Relaxed surfaces of CoAlTa2W6 (Pmma)

Miller indices refer to the conventional cell with roughly a = 4.4 Å, b = 3.2 Å, c = 22.1 Å. A slab's termination, or an adsorbate's site, needn't be the most stable one. Unless it was free, the lattice is the bulk crystal's, which may come from another functional.

A (001) slab with Al8Co2 beyond the crystal's formula (16 Al, 10 Co, 16 Ta and 48 W atoms), relaxed in r2SCAN:
90
Lattice="6.3641 0 0 0 8.8917 0 0 0 38.9186" pbc="T T F"
Al 1.659 0.548 7.55
Al 4.705 0.548 7.55
Al 1.66 6.068 7.55
Al 4.704 6.068 7.55
Co 0 7.753 7.723
Co 3.182 1.172 9.332
Al 1.605 3.307 9.301
Al 4.76 3.307 9.301
Co 3.182 5.444 9.333
Co 0 1.119 9.375
Co 0 5.495 9.375
Al 1.628 7.753 9.491
Al 4.736 7.753 9.491
Ta 1.592 1.099 11.429
Ta 4.773 1.099 11.429
Ta 1.591 5.515 11.429
Ta 4.773 5.515 11.429
W 0 3.307 11.536
W 3.182 3.307 11.518
W 0 7.753 11.593
W 3.182 7.753 11.583
W 0 1.092 13.773
W 3.182 1.092 13.767
W 1.59 3.307 13.757
W 4.774 3.307 13.757
W 0 5.522 13.773
W 3.182 5.522 13.766
W 1.59 7.753 13.776
W 4.774 7.753 13.776
Ta 1.591 1.086 16.056
Ta 4.773 1.086 16.056
W 0 3.307 16.063
W 3.182 3.307 16.065
Ta 1.591 5.528 16.055
Ta 4.773 5.528 16.055
W 0 7.753 16.068
W 3.182 7.753 16.068
W 1.592 3.307 18.328
W 4.772 3.307 18.328
W 1.591 7.752 18.329
W 4.773 7.752 18.329
W 0 1.085 18.354
W 3.182 1.084 18.355
W 0 5.529 18.354
W 3.182 5.529 18.355
W 1.592 1.084 20.59
W 4.772 1.084 20.59
W 0 3.306 20.565
W 3.182 3.306 20.564
W 1.591 5.53 20.59
W 4.773 5.53 20.59
W 0 7.753 20.564
W 3.182 7.753 20.564
W 0 1.083 22.855
W 3.182 1.083 22.853
Ta 1.591 3.304 22.863
Ta 4.773 3.304 22.863
W 0 5.529 22.851
W 3.182 5.529 22.85
Ta 1.591 7.754 22.864
Ta 4.773 7.754 22.864
W 0 3.298 25.145
W 1.59 5.529 25.143
W 4.774 5.529 25.143
W 0 7.76 25.145
W 1.59 1.083 25.161
W 4.774 1.083 25.161
W 3.182 3.298 25.152
W 3.182 7.76 25.152
W 0 5.529 27.325
W 3.182 5.529 27.336
W 0 1.083 27.382
W 3.182 1.083 27.4
Ta 1.592 3.291 27.49
Ta 4.773 3.291 27.49
Ta 1.591 7.767 27.49
Ta 4.773 7.767 27.49
Al 1.628 5.529 29.428
Al 4.736 5.529 29.428
Co 0 3.271 29.544
Co 0 7.787 29.544
Al 1.605 1.083 29.617
Al 4.76 1.083 29.617
Co 3.182 3.218 29.586
Co 3.182 7.838 29.586
Co 0 5.529 31.195
Al 1.659 3.843 31.368
Al 4.705 3.843 31.368
Al 1.66 7.214 31.368
Al 4.704 7.214 31.368

A (001) slab with Al4Co2 beyond the crystal's formula (8 Al, 6 Co, 8 Ta and 24 W atoms, net moment 1.8 μB), relaxed in r2SCAN:
46
Lattice="3.1821 0 0 0 8.8917 0 0 0 38.9186" pbc="T T F"
Al 1.591 0.747 7.55
Al 1.591 5.924 7.571
Co 0 7.794 7.603
Al 1.591 3.319 9.297
Co 0 1.136 9.375
Co 0 5.485 9.379
Al 1.591 7.771 9.452
Ta 1.591 1.1 11.437
Ta 1.591 5.519 11.431
W 0 3.308 11.529
W 0 7.754 11.576
W 0 1.091 13.771
W 1.591 3.309 13.759
W 0 5.525 13.769
W 1.591 7.753 13.771
Ta 1.591 1.086 16.056
W 0 3.308 16.064
Ta 1.591 5.529 16.056
W 0 7.753 16.067
W 1.591 3.307 18.329
W 1.591 7.753 18.329
W 0 1.085 18.354
W 0 5.529 18.355
W 1.591 1.083 20.59
W 0 3.306 20.565
W 1.591 5.529 20.59
W 0 7.753 20.564
W 0 1.082 22.854
Ta 1.591 3.304 22.862
W 0 5.529 22.851
Ta 1.591 7.753 22.863
W 0 3.299 25.148
W 1.591 5.529 25.147
W 0 7.757 25.15
W 1.591 1.081 25.159
W 0 5.528 27.343
W 0 1.083 27.389
Ta 1.591 3.291 27.481
Ta 1.591 7.763 27.487
Co 0 3.255 29.543
Al 1.591 5.511 29.467
Co 0 7.797 29.54
Al 1.591 1.072 29.622
Co 0 5.488 31.316
Al 1.591 7.358 31.348
Al 1.591 3.643 31.368

A (001) slab with Al4Co2 beyond the crystal's formula (12 Al, 10 Co, 16 Ta and 48 W atoms, net moment 2.2 μB), relaxed in r2SCAN:
86
Lattice="3.1821 0 0 0 17.7834 0 0 0 38.9186" pbc="T T F"
Al 1.591 0.749 7.56
Al 1.591 14.817 7.571
Co 0 16.69 7.608
Al 1.591 3.28 9.338
Al 1.591 12.237 9.333
Co 0 1.117 9.386
Co 0 5.535 9.376
Al 1.591 7.754 9.368
Co 0 9.979 9.384
Co 0 14.383 9.387
Al 1.591 16.655 9.464
Ta 1.591 5.524 11.395
Ta 1.591 9.98 11.397
Ta 1.591 14.416 11.447
Ta 1.591 1.09 11.454
W 0 3.295 11.548
W 0 12.208 11.547
W 0 7.752 11.569
W 0 16.643 11.591
W 0 1.09 13.784
W 1.591 3.315 13.762
W 0 5.528 13.761
W 1.591 7.751 13.757
W 0 9.976 13.761
W 1.591 12.19 13.762
W 0 14.413 13.781
W 1.591 16.643 13.785
Ta 1.591 1.09 16.062
W 0 3.312 16.068
Ta 1.591 5.532 16.052
W 0 7.752 16.06
Ta 1.591 9.971 16.052
W 0 12.193 16.066
Ta 1.591 14.415 16.061
W 0 16.644 16.077
W 1.591 3.312 18.33
W 1.591 7.751 18.327
W 1.591 12.193 18.328
W 1.591 16.645 18.331
W 0 1.089 18.357
W 0 5.532 18.353
W 0 9.971 18.352
W 0 14.418 18.356
W 1.591 1.089 20.59
W 0 3.311 20.567
W 1.591 5.531 20.591
W 0 7.75 20.565
W 1.591 9.97 20.588
W 0 12.193 20.562
W 1.591 14.42 20.587
W 0 16.647 20.563
W 0 14.421 22.842
W 0 1.089 22.852
Ta 1.591 3.311 22.867
W 0 5.53 22.858
Ta 1.591 7.75 22.867
W 0 9.97 22.851
Ta 1.591 12.192 22.856
Ta 1.591 16.65 22.857
W 0 12.192 25.135
W 1.591 14.422 25.133
W 0 16.652 25.138
W 1.591 1.092 25.157
W 0 3.306 25.157
W 1.591 5.531 25.162
W 0 7.754 25.158
W 1.591 9.967 25.157
W 0 5.531 27.35
W 0 14.422 27.328
W 0 1.074 27.371
W 0 9.988 27.37
Ta 1.591 3.302 27.521
Ta 1.591 7.758 27.524
Ta 1.591 12.192 27.464
Ta 1.591 16.65 27.472
Co 0 3.303 29.535
Co 0 7.747 29.542
Co 0 12.165 29.532
Al 1.591 14.411 29.455
Co 0 16.683 29.531
Al 1.591 1.045 29.585
Al 1.591 5.528 29.55
Al 1.591 10.002 29.58
Co 0 14.375 31.31
Al 1.591 16.249 31.347
Al 1.591 12.533 31.359

A (001) slab (4 Al, 4 Co, 8 Ta and 24 W atoms), relaxed in r2SCAN:
40
Lattice="3.1821 0 0 0 8.8917 0 0 0 35.1012" pbc="T T F"
Co 0 1.146 7.48
Al 1.591 3.367 7.459
Co 0 5.592 7.48
Al 1.591 7.813 7.459
Ta 1.591 1.144 9.505
Ta 1.591 5.589 9.505
W 0 3.366 9.66
W 0 7.812 9.66
W 0 1.142 11.861
W 1.591 3.365 11.856
W 0 5.588 11.861
W 1.591 7.811 11.856
Ta 1.591 1.141 14.147
Ta 1.591 5.587 14.147
W 0 3.364 14.158
W 0 7.81 14.158
W 0 1.139 16.446
W 1.591 3.362 16.42
W 0 5.585 16.446
W 1.591 7.808 16.42
W 1.591 1.139 18.681
W 0 3.362 18.656
W 1.591 5.585 18.681
W 0 7.808 18.656
W 0 1.138 20.943
W 0 5.583 20.943
Ta 1.591 3.361 20.954
Ta 1.591 7.806 20.954
W 1.591 1.136 23.245
W 0 3.359 23.24
W 1.591 5.582 23.245
W 0 7.805 23.24
W 0 1.135 25.441
W 0 5.581 25.441
Ta 1.591 3.358 25.596
Ta 1.591 7.804 25.596
Al 1.591 1.134 27.643
Co 0 3.355 27.621
Al 1.591 5.58 27.643
Co 0 7.801 27.621

A (001) slab with Al4Ta4W12 beyond the crystal's formula (10 Al, 6 Co, 16 Ta and 48 W atoms, net moment 4 μB), relaxed in r2SCAN:
80
Lattice="6.3641 0 0 0 8.8917 0 0 0 35.1012" pbc="T T F"
Al 3.182 5.586 7.27
Al 1.5 3.251 7.443
Al 4.864 3.251 7.443
Al 1.499 7.922 7.442
Al 4.865 7.922 7.442
Co 0 1.141 7.49
Co 3.182 1.139 7.503
Co 0 5.587 7.493
Ta 1.592 1.141 9.516
Ta 4.772 1.141 9.516
Ta 1.577 5.586 9.528
Ta 4.787 5.586 9.528
W 3.182 3.378 9.618
W 3.182 7.795 9.617
W 0 3.367 9.668
W 0 7.806 9.669
W 0 1.14 11.866
W 3.182 1.14 11.856
W 1.595 3.362 11.854
W 4.769 3.362 11.854
W 0 5.586 11.865
W 3.182 5.586 11.859
W 1.595 7.81 11.854
W 4.769 7.81 11.854
Ta 1.591 1.14 14.146
Ta 4.773 1.14 14.146
Ta 1.593 5.586 14.147
Ta 4.772 5.586 14.147
W 0 3.363 14.159
W 3.182 3.363 14.158
W 0 7.809 14.159
W 3.182 7.809 14.157
W 0 1.139 16.446
W 3.182 1.14 16.446
W 1.591 3.362 16.419
W 4.773 3.362 16.419
W 0 5.586 16.446
W 3.182 5.585 16.445
W 1.591 7.808 16.42
W 4.773 7.808 16.42
W 1.591 1.139 18.682
W 4.773 1.139 18.682
W 0 3.362 18.655
W 3.182 3.362 18.655
W 1.591 5.585 18.681
W 4.773 5.585 18.681
W 0 7.807 18.655
W 3.182 7.808 18.656
W 0 1.139 20.943
W 3.182 1.139 20.944
W 0 5.584 20.942
W 3.182 5.584 20.944
Ta 1.591 3.361 20.955
Ta 4.773 3.361 20.955
Ta 1.593 7.807 20.954
Ta 4.772 7.807 20.954
W 1.595 1.139 23.247
W 4.769 1.139 23.247
W 0 3.361 23.235
W 3.182 3.361 23.246
W 1.595 5.583 23.247
W 4.769 5.583 23.247
W 0 7.807 23.236
W 3.182 7.807 23.243
W 0 1.134 25.433
W 0 5.587 25.432
W 3.182 1.123 25.483
W 3.182 5.598 25.484
Ta 1.592 3.36 25.585
Ta 4.772 3.36 25.585
Ta 1.577 7.807 25.573
Ta 4.787 7.807 25.573
Co 0 3.361 27.611
Co 3.182 3.362 27.598
Co 0 7.806 27.608
Al 1.5 1.25 27.658
Al 4.864 1.25 27.658
Al 1.499 5.471 27.659
Al 4.865 5.471 27.659
Al 3.182 7.807 27.831

A (001) slab with Al8Ta8W24 beyond the crystal's formula (12 Al, 4 Co, 16 Ta and 48 W atoms), relaxed in r2SCAN:
80
Lattice="6.3641 0 0 0 8.8917 0 0 0 35.1012" pbc="T T F"
Al 3.182 1.14 7.291
Al 3.182 5.586 7.291
Al 1.397 3.363 7.431
Al 4.967 3.363 7.431
Al 1.397 7.808 7.431
Al 4.967 7.808 7.431
Co 0 1.14 7.495
Co 0 5.585 7.495
Ta 1.574 1.14 9.543
Ta 4.79 1.14 9.543
Ta 1.574 5.586 9.543
Ta 4.79 5.586 9.543
W 3.182 3.363 9.556
W 3.182 7.809 9.556
W 0 3.363 9.682
W 0 7.808 9.682
W 3.182 1.14 11.85
W 3.182 5.586 11.85
W 0 1.14 11.874
W 1.599 3.363 11.855
W 4.765 3.363 11.855
W 0 5.586 11.874
W 1.599 7.809 11.855
W 4.765 7.809 11.855
Ta 1.593 1.14 14.146
Ta 4.771 1.14 14.146
Ta 1.593 5.585 14.146
Ta 4.771 5.585 14.146
W 0 3.362 14.156
W 3.182 3.362 14.156
W 0 7.808 14.156
W 3.182 7.808 14.156
W 0 1.139 16.446
W 3.182 1.139 16.446
W 1.591 3.362 16.419
W 4.773 3.362 16.419
W 0 5.585 16.446
W 3.182 5.585 16.446
W 1.591 7.808 16.419
W 4.773 7.808 16.419
W 1.591 1.139 18.682
W 4.773 1.139 18.682
W 0 3.362 18.655
W 3.182 3.362 18.655
W 1.591 5.585 18.682
W 4.773 5.585 18.682
W 0 7.808 18.655
W 3.182 7.808 18.655
W 0 1.139 20.945
W 3.182 1.139 20.945
W 0 5.585 20.945
W 3.182 5.585 20.945
Ta 1.593 3.362 20.955
Ta 4.771 3.362 20.955
Ta 1.593 7.808 20.955
Ta 4.771 7.808 20.955
W 1.599 1.139 23.246
W 4.765 1.139 23.246
W 0 3.362 23.227
W 1.599 5.585 23.246
W 4.765 5.585 23.246
W 0 7.807 23.227
W 3.182 3.362 23.252
W 3.182 7.807 23.252
W 0 1.139 25.419
W 0 5.585 25.419
W 3.182 1.138 25.545
W 3.182 5.584 25.545
Ta 1.574 3.361 25.558
Ta 4.79 3.361 25.558
Ta 1.574 7.807 25.558
Ta 4.79 7.807 25.558
Co 0 3.362 27.606
Co 0 7.808 27.606
Al 1.397 1.139 27.67
Al 4.967 1.139 27.67
Al 1.397 5.585 27.67
Al 4.967 5.585 27.67
Al 3.182 3.361 27.81
Al 3.182 7.807 27.81
